Relaxed structures: R-3m RbHoO2(0001) on Fd-3m Ge(111)

4 cells of RbHoO2(0001) on 3 of Ge(111), with [11-20] along [1-21]; the film is strained by +0.6% and +0.6% in the plane and −0.3% along its normal. The learned potential PET-MAD placed the film on the substrate, for up to three pairs of terminations. DFT then relaxed up to 6 Å on each side of the interface, with the rest of the substrate held and the rest of the film rigid, and the same atoms of each slab alone.

The interface (42 Ge, 3 H, 12 Ho, 24 O and 12 Rb atoms), relaxed in r2SCAN+rVV10:
93
Lattice="0 6.9296 0 -6.0012 -3.4648 0 0 0 57.6" pbc="T T F"
H -5.991 1.156 6.616
H -1.99 1.156 6.616
H -3.99 4.621 6.616
Ge -5.992 1.157 8.158
Ge -1.992 1.157 8.158
Ge -3.992 4.622 8.158
Ge -5.993 -1.153 8.937
Ge -3.993 2.312 8.937
Ge -1.992 5.776 8.937
Ge -5.994 -1.154 11.382
Ge -3.993 2.311 11.382
Ge -1.993 5.775 11.382
Ge -3.994 0.001 12.204
Ge -5.994 3.465 12.204
Ge -1.993 3.465 12.204
Ge -4.001 0 14.653
Ge 0 0 14.653
Ge -2 3.465 14.653
Ge -4.001 -2.31 15.47
Ge -2 1.155 15.47
Ge 0 4.62 15.47
Ge -4.001 -2.31 17.92
Ge -2 1.155 17.92
Ge 0 4.62 17.92
Ge -2 -1.155 18.737
Ge -4.001 2.31 18.737
Ge 0 2.31 18.737
Ge -2 -1.155 21.187
Ge -4.001 2.31 21.187
Ge 0 2.31 21.187
Ge -4.001 0 22.003
Ge 0 0 22.003
Ge -2 3.465 22.003
Ge -3.998 -0.003 24.455
Ge -0.009 -0.003 24.455
Ge -2.004 3.468 24.454
Ge -3.999 -2.308 25.294
Ge -2.005 1.149 25.3
Ge -0.012 4.623 25.29
Ge -5.886 1.084 27.767
Ge -1.995 1.274 27.782
Ge -4.114 4.546 27.773
Ge -2.004 5.765 28.016
Ge -4.001 2.304 28.866
Ge -0.007 2.312 28.869
Rb -4.981 0.569 32.011
Rb -4.993 4.038 32.01
O -3.926 -1.16 33.957
O -3.928 2.305 33.967
O -0.803 0.57 34.058
O -0.801 4.04 34.057
Ho -2.845 0.573 34.999
Ho -2.845 4.038 34.997
Ho -5.866 -1.159 35.13
Ho -5.865 2.305 35.134
O -1.892 2.305 36.202
O -1.895 5.77 36.204
O -4.83 0.571 36.257
O -4.83 4.039 36.257
Rb -3.86 -1.159 38.3
Rb -0.859 0.573 38.3
Rb -3.86 2.305 38.3
Rb -0.859 4.038 38.3
O -5.86 -1.159 40.398
O -2.859 0.573 40.398
O -5.86 2.305 40.398
O -2.859 4.038 40.398
Ho -4.86 0.573 41.528
Ho -1.859 2.305 41.528
Ho -4.86 4.038 41.528
Ho -1.859 5.77 41.528
O -3.86 -1.159 42.658
O -0.859 0.573 42.658
O -3.86 2.305 42.658
O -0.859 4.038 42.658
Rb -5.86 -1.159 44.755
Rb -2.859 0.573 44.755
Rb -5.86 2.305 44.755
Rb -2.859 4.038 44.755
O -4.894 0.57 46.803
O -4.894 4.035 46.803
O -1.826 2.303 46.853
O -1.826 5.768 46.853
Ho -3.849 -1.162 47.925
Ho -3.849 2.303 47.925
Ho -0.876 0.57 48.068
Ho -0.876 4.035 48.068
O -2.915 0.571 49.057
O -2.915 4.036 49.057
O -5.791 -1.161 49.164
O -5.791 2.303 49.164
Rb -4.729 0.572 51
Rb -4.729 4.037 51

The strained slab of R-3m RbHoO2(0001) alone (12 Ho, 24 O and 12 Rb atoms), relaxed in r2SCAN+rVV10:
48
Lattice="0 6.9296 0 -6.0012 -3.4648 0 0 0 32" pbc="T T F"
Rb -4.991 0.574 6.617
Rb -4.991 4.039 6.617
O -3.934 -1.157 8.376
O -3.934 2.307 8.376
O -0.796 0.575 8.493
O -0.796 4.04 8.493
Ho -2.835 0.575 9.476
Ho -2.835 4.04 9.476
Ho -5.868 -1.157 9.622
Ho -5.868 2.308 9.622
O -4.821 0.575 10.708
O -1.896 2.308 10.651
O -4.821 4.04 10.708
O -1.896 5.772 10.651
Rb -3.854 -1.157 12.774
Rb -0.853 0.575 12.774
Rb -3.854 2.308 12.774
Rb -0.853 4.04 12.774
O -5.854 -1.157 14.871
O -2.854 0.575 14.871
O -5.854 2.308 14.871
O -2.854 4.04 14.871
Ho -4.854 0.575 16.001
Ho -1.853 2.308 16.001
Ho -4.854 4.04 16.001
Ho -1.853 5.772 16.001
O -3.854 -1.157 17.131
O -0.853 0.575 17.131
O -3.854 2.308 17.131
O -0.853 4.04 17.131
Rb -5.854 -1.157 19.228
Rb -2.854 0.575 19.228
Rb -5.854 2.308 19.228
Rb -2.854 4.04 19.228
O -4.888 0.573 21.277
O -1.82 2.306 21.327
O -4.888 4.037 21.277
O -1.82 5.77 21.327
Ho -3.844 -1.16 22.398
Ho -3.844 2.305 22.398
Ho -0.87 0.573 22.541
Ho -0.87 4.037 22.541
O -2.909 0.573 23.531
O -2.909 4.038 23.531
O -5.785 -1.159 23.637
O -5.785 2.306 23.637
Rb -4.723 0.574 25.474
Rb -4.723 4.039 25.474
